Relaxed structures from a DFT study of TiF4 (Pnma)

They can include metastable forms and reference structures, such as a clean host or a free molecule. Learned potentials proposed many of the starting structures, and made any amorphous part.

A crystal (48 F and 12 Ti atoms), relaxed in rev-vdW-DF2:
60
Lattice="22.8975 0 0 0 3.8875 0 0 0 9.6579" pbc="T T T"
F 2.069 0.972 0.262
F 13.761 2.916 0.33
F 7.427 2.916 0.441
Ti 13.704 0.972 0.495
F 4.779 2.916 0.758
F 12.048 0.972 1.081
F 0.044 2.916 1.365
F 9.827 2.916 1.382
F 16.658 2.916 1.404
Ti 21.186 2.916 1.446
F 21.076 0.972 1.599
F 19.236 2.916 1.843
F 6.278 0.972 1.89
Ti 6.101 2.916 1.91
F 14.56 0.972 2.023
F 3.111 0.972 2.806
F 17.727 0.972 2.939
Ti 17.55 2.916 2.919
F 7.787 2.916 2.986
F 9.627 0.972 3.23
F 5.209 2.916 3.424
Ti 9.737 2.916 3.383
F 21.275 2.916 3.447
F 11.493 2.916 3.463
F 0.599 0.972 3.747
F 16.228 2.916 4.071
Ti 2.256 0.972 4.334
F 18.875 2.916 4.388
F 2.312 2.916 4.499
F 13.518 0.972 4.567
F 9.379 2.916 5.091
F 20.585 0.972 5.159
F 4.022 0.972 5.269
Ti 20.642 2.916 5.324
F 6.67 0.972 5.587
F 22.298 2.916 5.91
F 1.622 0.972 6.211
F 11.404 0.972 6.194
F 17.688 0.972 6.233
Ti 13.16 0.972 6.275
F 13.27 2.916 6.428
Ti 5.347 0.972 6.739
F 15.11 0.972 6.672
F 5.171 2.916 6.719
F 19.786 2.916 6.852
F 8.337 2.916 7.634
Ti 16.796 0.972 7.748
F 3.662 0.972 7.814
F 16.62 2.916 7.768
F 1.821 2.916 8.059
Ti 1.712 0.972 8.212
F 6.24 0.972 8.253
F 13.071 0.972 8.276
F 22.853 0.972 8.292
F 10.85 2.916 8.576
F 18.118 0.972 8.9
F 15.471 0.972 9.217
Ti 9.193 2.916 9.163
F 9.136 0.972 9.328
F 20.828 2.916 9.396
